Relaxed point defects in MgIr2O4 (Fd-3m)

Each is one defect in a periodic cell, named by the atoms that it adds and removes. Nearby atoms may have rearranged, and its site needn't be the most stable one. Unless it was free, the lattice is the bulk crystal's, which may come from another functional.

Ir in place of one O atom (Ir25Mg12O47, charge -4, atomic moments summing to 0.7 μB), loosely relaxed in r2SCAN:
84
Lattice="-8.6639 -4.332 4.332 -4.332 4.332 8.6639 -4.332 8.6639 -4.332" pbc="T T T"
Ir -4.356 6.449 -2.191
O -6.448 6.543 -2.106
Ir -6.534 8.632 -2.142
O -10.72 4.148 -0.154
O -4.32 6.56 -0.121
O -6.404 8.559 -0.072
Ir -2.204 2.187 0.001
Ir -8.635 4.319 0.014
Ir -6.413 6.475 -0.008
O -6.521 4.409 0.085
O -8.452 6.391 0.07
O -4.295 2.062 0.154
Mg -12.393 5.025 0.598
Mg -7.568 1.094 1.101
Mg -7.593 9.714 1.073
O -6.193 6.365 2.023
Ir -11.018 6.462 1.979
O -10.928 2.094 2.066
O -2.266 2.056 2.096
O -8.467 4.409 2.082
O -8.76 -0.063 2.212
O -4.323 0.026 2.18
Ir -4.343 2.125 2.211
O -6.432 2.236 2.247
O -4.326 4.201 2.207
Ir -6.406 4.337 2.15
Ir -8.574 6.494 2.159
O -8.75 8.596 2.241
O -13.144 4.148 2.272
Mg -9.787 3.382 3.206
Mg -5.358 7.558 3.277
Mg -5.534 -1.18 3.457
O -8.845 -1.977 4.146
O -10.779 -0.062 4.232
O -6.339 4.387 4.236
O -10.752 8.594 4.241
Ir -8.689 0.104 4.303
O -4.42 2.248 4.287
Ir -6.515 2.3 4.324
Ir -4.259 4.329 4.302
O -8.74 6.539 4.253
Ir -8.676 8.625 4.318
O -6.625 0.265 4.392
O -8.605 2.259 4.387
Ir -12.979 4.319 4.359
Ir -10.833 6.493 4.435
O -6.583 8.658 4.411
O -8.622 10.727 4.371
O -10.911 4.409 4.527
O -12.922 6.39 4.544
Mg -11.892 1.094 5.424
Mg -7.58 5.432 5.412
Mg -11.92 9.713 5.398
O -8.599 0.266 6.366
O -6.628 2.456 6.364
O -4.219 4.431 6.388
O -8.582 8.659 6.41
Ir -6.509 0.189 6.481
Ir -8.668 2.301 6.477
O -12.909 4.407 6.473
O -15.097 6.543 6.546
Ir -15.134 8.632 6.457
Ir -6.506 8.66 6.486
O -10.745 2.236 6.561
Ir -10.843 4.338 6.587
Ir -12.999 6.473 6.581
O -6.42 6.593 6.572
O -13.064 8.558 6.588
O -8.756 4.387 6.654
O -10.97 6.365 6.807
Mg -9.532 -1.181 7.457
Mg -5.416 3.302 7.577
Mg -9.715 7.56 7.638
Ir -10.782 2.124 8.65
O -8.706 2.247 8.572
Ir -15.184 6.448 8.638
O -10.812 0.025 8.668
O -12.839 2.062 8.697
O -10.785 4.2 8.667
Ir -8.691 4.329 8.734
O -13.114 6.561 8.674
O -6.604 4.431 8.774
O -10.897 2.057 10.726
Ir -12.991 2.187 10.787

Ir in place of one Mg atom (Ir25Mg11O48, charge +1), loosely relaxed in r2SCAN:
84
Lattice="-8.6639 -4.332 4.332 -4.332 4.332 8.6639 -4.332 8.6639 -4.332" pbc="T T T"
Ir -4.31 6.483 -2.193
O -6.397 6.596 -2.093
O -10.65 4.138 -0.188
O -4.395 6.599 -0.108
O -6.412 8.593 -0.096
Ir -2.19 2.169 0.011
Ir -8.641 4.302 -0.02
Ir -6.48 6.502 -0.011
O -4.249 2.075 0.08
O -6.525 4.439 0.095
O -8.552 6.39 0.067
Mg -7.577 1.063 1.095
Mg -7.585 9.751 1.073
Ir -12.341 5.876 1.517
O -4.26 0.055 2.085
O -10.908 2.051 2.06
O -2.337 2.077 2.08
O -8.571 4.416 2.06
O -6.577 6.423 2.068
Ir -8.647 6.48 2.139
Ir -2.196 0.006 2.166
Ir -4.371 2.151 2.16
O -4.425 4.226 2.23
Ir -6.498 4.338 2.166
O -8.761 8.564 2.243
O -8.746 -0.124 2.262
O -6.455 2.263 2.259
O -13.134 4.197 2.29
O -10.678 6.645 2.306
Mg -9.77 3.271 3.195
Mg -5.444 -1.146 3.266
Mg -5.414 7.564 3.258
O -8.801 -2.031 4.175
O -4.434 2.24 4.237
O -8.765 6.566 4.224
O -10.755 8.586 4.235
O -10.743 -0.086 4.262
Ir -8.669 0.028 4.336
Ir -6.504 2.176 4.328
O -6.413 4.25 4.253
Ir -12.998 4.344 4.347
Ir -4.315 4.315 4.309
Ir -8.664 8.648 4.325
O -6.583 0.094 4.405
O -8.587 2.092 4.394
O -10.91 4.423 4.421
Ir -10.84 6.507 4.352
O -6.597 8.671 4.438
O -8.556 10.718 4.399
O -12.915 6.418 4.481
Mg -11.913 1.086 5.424
Mg -7.572 5.419 5.406
Mg -11.922 9.751 5.408
O -8.579 0.179 6.408
O -6.559 2.095 6.414
O -12.9 4.378 6.408
O -4.203 4.39 6.382
O -10.887 6.413 6.414
O -8.573 8.748 6.406
Ir -6.506 0.036 6.495
Ir -8.65 2.21 6.483
Ir -10.819 4.334 6.5
Ir -12.972 6.468 6.519
Ir -15.118 8.613 6.459
Ir -6.494 8.641 6.501
O -10.726 2.266 6.559
O -8.745 4.299 6.589
O -15.039 6.53 6.562
O -6.388 6.562 6.596
O -13.032 8.535 6.561
Mg -9.675 -1.152 7.49
Mg -5.357 3.276 7.598
Mg -9.743 7.594 7.591
Ir -10.814 2.144 8.638
O -8.736 2.262 8.558
O -10.742 4.239 8.58
Ir -15.133 6.463 8.642
O -13.053 6.549 8.597
O -10.902 0.068 8.668
O -12.893 2.064 8.738
Ir -8.668 4.331 8.664
O -6.587 4.417 8.742
O -10.896 2.032 10.712
Ir -12.967 2.128 10.807
